Relaxed structures: C2/m CuNbO3(021) on F-43m InSb(111)A

1 cell of CuNbO3(021) on 4 of InSb(111)A, with [100] along [10-1]; the film is strained by +1.7% and −2.9% in the plane and +1.2% along its normal. The learned potential PET-MAD placed the film on the substrate, for up to three pairs of terminations. DFT then relaxed up to 6 Å on each side of the interface, with the rest of the substrate held and the rest of the film rigid, and the same atoms of each slab alone.

The interface (28 Cu, 24 In, 28 Nb, 84 O and 24 Sb atoms), relaxed in r2SCAN+rVV10:
188
Lattice="9.2313 0 0 -4.6157 7.9946 0 0 0 60.48" pbc="T T F"
Sb 4.703 0.044 6.749
Sb 6.927 3.902 6.75
Sb 9.156 0.042 6.753
In 2.316 0.722 8.04
In 6.93 1.331 8.046
In -0.515 5.628 8.036
In 5.147 5.63 8.042
Sb 2.31 1.347 10.796
Sb 0.013 5.321 10.797
Sb 4.603 5.32 10.797
Sb 6.924 1.331 10.86
In 0 2.665 11.754
In 4.616 2.665 11.754
In -2.308 6.662 11.754
In 2.308 6.662 11.754
Sb 0 2.665 14.581
Sb 4.616 2.665 14.581
Sb -2.308 6.662 14.581
Sb 2.308 6.662 14.581
In 0 0 15.523
In 4.616 0 15.523
In -2.308 3.997 15.523
In 2.308 3.997 15.523
Sb 0 0 18.35
Sb 4.616 0 18.35
Sb -2.308 3.997 18.35
Sb 2.308 3.997 18.35
In 2.308 1.332 19.292
In 6.923 1.332 19.292
In 0 5.33 19.292
In 4.616 5.33 19.292
Sb 2.308 1.332 22.118
Sb 6.923 1.332 22.118
Sb 0 5.33 22.118
Sb 4.616 5.33 22.118
In 4.628 2.681 22.759
In 0.004 2.673 23.084
In -2.305 6.634 23.17
In 2.305 6.652 23.208
Sb 4.808 2.607 25.476
Sb 0.326 2.682 25.921
Sb -2.25 6.485 26.056
Sb 2.334 6.697 26.161
In 7.068 3.686 26.71
In 4.526 0.131 26.844
In 0.139 0.033 26.871
In 2.739 3.953 26.881
Sb 3.497 1.954 28.742
O 7.065 2.927 28.816
O 0.038 0.318 29.086
O -1.742 6.882 29.638
Cu -0.884 3.935 29.724
Cu 1.162 1.729 29.839
Nb 5.927 2.024 30.094
O 5.464 0.127 30.225
O 0.365 5.181 30.359
O 3.059 6.014 30.622
Nb 3.916 7.668 30.684
O 2.007 3.069 30.873
Nb -0.526 6.879 30.874
O 7.542 1.191 31.27
O 5.274 3.181 31.312
Nb 1.919 4.686 31.636
Cu 6.568 4.378 31.755
O -3.926 7.481 31.842
Cu -0.612 2.535 31.962
O 3.355 0.321 32.209
O -1.605 5.768 32.323
O 0.925 6.313 32.665
O 0.45 3.814 32.783
Cu 4.275 1.632 33.159
O 3.122 4.653 33.185
Nb -2.634 7.513 33.394
Cu 1.762 7.694 33.519
O 5.185 3.013 34.029
Nb -0.315 5.204 33.955
O 5.507 5.979 34.056
O 1.251 0.889 34.303
O 7.322 1.008 34.319
O -1.53 3.922 34.563
Nb 4.314 4.697 34.648
O -1.228 6.867 34.653
Cu 2.236 2.181 35.069
Nb 6.684 2.411 35.253
O 0.889 5.223 35.371
Cu 4.321 0.254 35.453
O 3.124 3.515 35.934
O 3.441 6.072 35.864
O 5.559 4.124 36.302
O 5.243 1.569 36.376
Cu 4.367 7.385 36.786
O 7.795 2.421 36.868
Nb 2.002 5.228 36.983
Cu -2.794 5.457 37.176
O 0.684 0.773 37.585
Nb 4.36 2.933 37.575
O 0.945 3.737 37.685
O 1.319 6.645 37.853
O -1.801 6.699 38.004
O 3.199 1.615 38.167
Nb -0.224 2.425 38.272
O 3.454 4.585 38.265
Cu 2.303 7.893 38.68
Nb 2.135 0.129 38.864
O 5.571 2.941 38.982
Cu 4.388 5.966 39.065
O 7.806 1.233 39.546
O -1.108 3.789 39.475
O 1.009 1.842 39.914
O -3.922 7.281 39.988
Cu -0.182 5.103 40.398
O 3.246 0.138 40.48
Nb 6.684 2.945 40.595
Cu 1.889 3.175 40.787
Nb -0.189 0.651 41.187
O 0.751 6.485 41.197
O 5.628 1.454 41.297
O 6.001 4.363 41.464
O 2.881 4.416 41.615
O 3.265 7.327 41.778
Nb 4.458 0.142 41.884
O -1.095 2.303 41.877
Cu -2.246 5.611 42.292
Nb 2.201 5.841 42.476
O 1.022 0.658 42.594
Cu -0.161 3.684 42.677
O 3.574 1.507 43.087
O -1.359 6.945 43.158
O 1.076 7.554 43.526
O 0.76 4.998 43.6
Cu 4.5 2.82 44.01
O 3.312 5.85 44.091
Nb 2.135 0.663 44.206
Cu 6.571 0.893 44.399
O 5.433 4.203 44.809
Nb -0.123 6.363 44.799
O -3.537 7.167 44.909
O 1.452 2.081 45.076
O 7.563 2.134 45.227
O -1.284 5.045 45.39
O 3.587 0.02 45.489
Nb 4.525 5.854 45.496
Cu 2.436 3.329 45.904
Nb 6.883 3.559 46.088
O 1.088 6.371 46.206
Cu 4.521 1.401 46.289
O 3.641 7.219 46.699
O 3.323 4.663 46.769
O 5.758 5.272 47.138
O 5.442 2.716 47.211
Cu -0.049 0.538 47.622
O -1.237 3.568 47.703
Nb 2.201 6.375 47.818
Cu -2.594 6.605 48.011
O 0.884 1.921 48.42
Nb 4.559 4.081 48.41
O 1.145 4.884 48.521
O 1.56 7.818 48.682
O -1.54 7.85 48.779
O 3.336 2.805 48.891
O 3.687 5.775 49.044
Nb -0.068 3.599 49.156
Cu 7.136 1.118 49.495
Nb 2.273 1.25 49.605
O 5.695 4.07 49.945
Cu 4.643 7.092 49.96
O -0.911 4.966 50.296
O -1.267 2.447 50.427
O 1.252 3.022 50.722
O 0.966 0.446 50.846
Cu 0.199 6.282 50.99
O 3.555 1.497 51.103
Cu 2.415 4.354 51.266
Nb -2.316 4.065 51.51
O 1.323 7.71 51.529
O 3.688 5.569 51.789
Nb 0.269 1.887 52.212
Nb 4.86 1.158 52.3
O -2.542 5.607 52.406
O 5.852 2.73 52.54
Nb 2.724 6.852 52.643
O -0.676 3.562 52.706
O 8.319 0.44 52.972
Cu -1.503 6.939 53.095
O 1.564 1.905 53.332
Cu 0.54 4.905 53.263
O 4.131 0.35 53.728
O 1.802 6.067 53.991

The strained slab of C2/m CuNbO3(021) alone (28 Cu, 28 Nb and 84 O atoms), relaxed in r2SCAN+rVV10:
140
Lattice="9.2313 0 0 -4.6157 7.9946 0 0 0 38.4" pbc="T T F"
O 7.511 2.586 6.742
O 0.529 0.355 6.997
O -1.546 6.769 7.441
Cu -0.5 3.776 7.474
Cu 1.555 1.743 7.621
O 5.564 0.244 7.769
O 0.707 5.123 8.022
Nb 6.55 1.832 8.072
O 3.417 5.97 8.193
O 2.574 3.085 8.289
Nb 4.434 7.531 8.426
Nb -0.225 6.81 8.532
O 5.615 3.133 8.925
O 7.96 0.979 9.19
Nb 2.35 4.623 9.189
Cu -2.337 4.316 9.467
O -3.499 7.212 9.641
Cu -0.152 2.393 9.732
O 3.699 0.229 9.914
O -1.194 5.648 10.027
O 1.322 6.229 10.295
O 0.964 3.707 10.412
O 3.573 4.608 10.768
Cu 4.642 1.528 10.852
Nb -2.222 7.399 11.158
Cu 2.153 7.559 11.218
Nb 0.143 5.079 11.588
O 5.609 2.892 11.684
O -3.276 5.837 11.829
O 1.611 0.789 12.016
O 7.727 0.84 12.053
O -1.057 3.756 12.175
Nb 4.702 4.568 12.289
O -0.799 6.744 12.324
Cu 2.665 2.058 12.74
Nb 7.113 2.288 12.924
O 1.318 5.1 13.042
Cu 4.75 0.131 13.124
O 3.87 5.949 13.535
O 3.553 3.392 13.605
O 5.672 1.446 14.047
O 5.988 4.001 13.973
O -1.007 2.297 14.539
Cu 4.796 7.262 14.457
Nb 2.431 5.105 14.654
Cu -2.365 5.334 14.847
Nb 4.789 2.81 15.246
O 1.114 0.65 15.256
O 1.374 3.614 15.357
O 1.748 6.522 15.524
O -1.372 6.576 15.675
O 3.628 1.492 15.838
Nb 0.205 2.301 15.944
O 3.883 4.462 15.936
Cu 2.732 7.77 16.352
Nb 2.564 0.006 16.535
O 6 2.818 16.654
Cu 4.817 5.843 16.736
O -0.679 3.667 17.146
O 8.235 1.11 17.217
O 1.439 1.719 17.585
O -3.493 7.158 17.659
Cu 0.247 4.98 18.069
O 3.675 0.015 18.151
Nb 7.113 2.822 18.266
Cu 2.318 3.052 18.459
Nb 0.24 0.528 18.858
O 1.18 6.362 18.868
O 6.057 1.331 18.968
O 6.431 4.24 19.136
O 3.31 4.293 19.287
O 3.694 7.204 19.45
O -0.666 2.18 19.548
Nb 4.887 0.019 19.555
Cu -1.817 5.488 19.963
Nb 2.63 5.718 20.147
O 1.451 0.535 20.265
Cu 0.268 3.561 20.348
O 4.003 1.384 20.758
O -0.93 6.822 20.829
O 1.505 7.431 21.197
O 1.189 4.875 21.271
Cu 4.929 2.697 21.681
O 3.741 5.727 21.762
Nb 2.564 0.54 21.878
Cu 7 0.77 22.07
O 5.862 4.08 22.48
Nb 0.306 6.24 22.47
O -3.108 7.044 22.58
O 1.881 1.958 22.747
O 7.992 2.011 22.898
O -0.855 4.922 23.061
Nb 4.954 5.731 23.167
O -0.6 7.892 23.16
Cu 2.865 3.206 23.575
Nb -1.919 3.436 23.759
O 1.517 6.248 23.877
Cu 4.95 1.278 23.96
O 3.752 4.54 24.441
O 4.07 7.096 24.37
O 6.187 5.149 24.809
O 5.872 2.593 24.883
Cu 0.38 0.415 25.293
O -0.808 3.445 25.374
Nb 2.63 6.252 25.489
Cu -2.165 6.482 25.682
O 1.313 1.798 26.092
Nb 4.989 3.958 26.081
O 1.574 4.761 26.192
O 1.989 7.695 26.353
O -1.111 7.727 26.45
O 3.765 2.682 26.562
O 4.116 5.652 26.715
Nb 0.361 3.476 26.827
Cu 7.565 0.995 27.166
Nb 2.702 1.127 27.276
O 6.124 3.947 27.617
Cu 5.072 6.969 27.631
O -0.482 4.843 27.967
O -0.838 2.324 28.098
O 1.682 2.899 28.393
O 1.395 0.323 28.517
Cu 0.628 6.159 28.661
O 3.984 1.374 28.774
Cu 2.844 4.231 28.937
Nb -1.887 3.942 29.181
O 1.752 7.587 29.2
O 4.117 5.446 29.461
Nb 0.698 1.764 29.883
Nb 5.289 1.035 29.971
O -2.113 5.484 30.077
O 6.281 2.607 30.211
Nb 3.154 6.729 30.314
O -0.247 3.439 30.377
O 8.748 0.317 30.643
Cu -1.074 6.816 30.767
Cu 0.969 4.782 30.934
O 1.993 1.782 31.003
O 4.56 0.227 31.399
O 2.232 5.944 31.662

The interface (28 Cu, 24 In, 28 Nb, 84 O and 24 Sb atoms), relaxed in r2SCAN+rVV10:
188
Lattice="9.2313 0 0 -4.6157 7.9946 0 0 0 61.44" pbc="T T F"
In 9.188 0.015 6.514
Sb -2.288 3.994 9.047
Sb 0.003 7.962 9.049
Sb 2.289 3.996 9.053
Sb 4.62 7.984 9.452
In 2.422 1.385 10.11
In 6.815 1.385 10.109
In 4.617 5.19 10.107
In -0.002 5.319 10.096
Sb 2.308 1.332 12.963
Sb 6.923 1.332 12.963
Sb 0 5.33 12.963
Sb 4.616 5.33 12.963
In 0 2.665 13.905
In 4.616 2.665 13.905
In -2.308 6.662 13.905
In 2.308 6.662 13.905
Sb 0 2.665 16.731
Sb 4.616 2.665 16.731
Sb -2.308 6.662 16.731
Sb 2.308 6.662 16.731
In 0 0 17.673
In 4.616 0 17.673
In -2.308 3.997 17.673
In 2.308 3.997 17.673
Sb 0 0 20.5
Sb 4.616 0 20.5
Sb -2.308 3.997 20.5
Sb 2.308 3.997 20.5
In 2.308 1.332 21.442
In 6.923 1.332 21.442
In 0 5.33 21.442
In 4.616 5.33 21.442
Sb 4.551 5.331 24.233
Sb 2.282 1.379 24.259
Sb 7.022 1.413 24.252
Sb -0.002 5.363 24.328
In 4.649 2.656 25.116
In -2.394 6.692 25.134
In 2.315 6.761 25.219
In 0.06 2.72 25.425
Sb 4.555 2.446 27.919
Sb -2.926 6.521 28.016
Sb 2.662 6.977 28.042
In -0.179 7.482 28.055
Sb 0.227 2.348 28.263
In 7.036 3.767 28.306
In 2.344 4.235 28.571
O 3.481 0.106 30.057
O 0.618 5.819 30.335
Cu 4.47 1.5 30.671
O 3.179 4.388 30.675
Cu 1.752 7.338 30.669
Nb -2.638 7.466 30.964
O 5.64 5.804 31.212
O 5.529 2.881 31.3
O -1.112 3.598 31.546
O 7.285 0.687 31.574
O 1.129 0.834 31.785
Nb -0.203 5.206 31.811
Nb 4.467 4.43 31.898
O -1.34 6.691 32.344
Cu 2.399 1.943 32.506
Nb 7.056 2.198 32.501
Cu 4.415 0.092 32.909
O 1.115 4.906 33.023
O 3.738 5.816 33.246
O 3.467 3.228 33.289
O 5.613 1.313 33.641
O 5.976 3.844 33.616
O -0.961 2.181 34.066
Cu 4.716 7.092 34.165
Nb 2.426 4.983 34.486
Cu -2.389 5.168 34.505
O 1.092 0.466 34.926
Nb 4.823 2.663 34.886
O 1.432 3.397 35.133
O -1.391 6.423 35.313
O 1.666 6.314 35.432
O 3.636 1.331 35.47
Nb 0.179 2.125 35.576
O 3.903 4.31 35.603
Cu 2.752 7.618 36.019
Nb -2.032 7.848 36.203
O 6.02 2.665 36.321
Cu 4.836 5.691 36.403
O -0.659 3.514 36.814
O 8.255 0.958 36.884
O 1.458 1.567 37.252
O -3.473 7.005 37.326
Cu 0.267 4.827 37.736
O -0.921 7.857 37.818
Nb 7.133 2.67 37.933
Cu 2.337 2.9 38.126
Nb 0.26 0.376 38.525
O 1.2 6.21 38.535
O 6.076 1.179 38.636
O 6.45 4.088 38.803
O 3.33 4.141 38.954
O 3.714 7.052 39.117
O -0.646 2.027 39.215
Nb 0.292 7.861 39.223
Cu -1.798 5.336 39.63
Nb 2.65 5.566 39.815
O 1.471 0.383 39.933
Cu 0.287 3.408 40.015
O 4.023 1.232 40.425
O -0.91 6.67 40.496
O 1.209 4.723 40.938
O 1.525 7.279 40.864
Cu 4.949 2.545 41.348
O 3.761 5.575 41.43
Nb 2.583 0.388 41.545
Cu 7.019 0.617 41.738
O 5.882 3.928 42.147
Nb 0.326 6.088 42.137
O -3.088 6.891 42.248
O 1.901 1.805 42.414
O 8.012 1.859 42.566
O -0.835 4.77 42.728
Nb 4.974 5.579 42.834
O -0.58 7.74 42.827
Cu 2.885 3.054 43.242
Nb 7.332 3.283 43.426
O 1.537 6.095 43.544
Cu 4.97 1.126 43.627
O 4.09 6.944 44.037
O 3.772 4.388 44.108
O 5.891 2.441 44.55
O 6.207 4.996 44.476
Cu 0.4 0.263 44.96
O -0.788 3.293 45.041
Nb 2.65 6.1 45.157
Cu -2.145 6.33 45.349
Nb 5.008 3.805 45.749
O 1.333 1.645 45.759
O 1.594 4.609 45.859
O 1.968 7.518 46.026
O -1.153 7.571 46.178
O 3.847 2.487 46.34
Nb 0.425 3.297 46.446
O 4.102 5.457 46.439
Cu 7.567 0.771 46.854
Nb 2.783 1.001 47.038
O 6.219 3.813 47.156
Cu 5.036 6.838 47.239
O -0.459 4.662 47.649
O -0.777 2.105 47.72
O 1.658 2.714 48.088
O 1.342 0.159 48.162
Cu 0.466 5.975 48.572
O 3.894 1.01 48.653
Nb -1.899 3.818 48.768
Cu 2.537 4.047 48.961
Nb 0.459 1.523 49.36
O 1.399 7.357 49.37
O 6.276 2.327 49.471
O -2.54 5.261 49.632
O 3.591 5.292 49.729
O 8.467 0.247 49.841
O -0.414 3.218 49.994
Nb 5.063 1.041 50.106
Cu -1.58 6.555 50.445
Nb 2.788 6.687 50.555
O 1.595 1.512 50.896
Cu 0.543 4.534 50.91
O 4.22 2.408 51.246
O -0.752 7.884 51.377
O 6.383 0.465 51.672
O 1.482 5.883 51.796
Cu 5.33 3.724 51.94
O 4.07 6.934 52.053
Cu 7.546 1.796 52.216
Nb 2.815 1.507 52.46
O -2.777 5.153 52.479
O -0.412 3.011 52.74
Nb 0.784 7.323 53.162
Nb 5.375 6.595 53.25
O 2.589 3.049 53.356
O 1.751 0.173 53.49
Nb -1.376 4.295 53.593
O 4.455 1.004 53.656
O -0.397 5.877 53.922
Cu 3.628 4.381 54.045
Cu 5.67 2.347 54.213
O 2.079 7.342 54.282
O 4.646 5.787 54.678
O 6.934 3.51 54.941
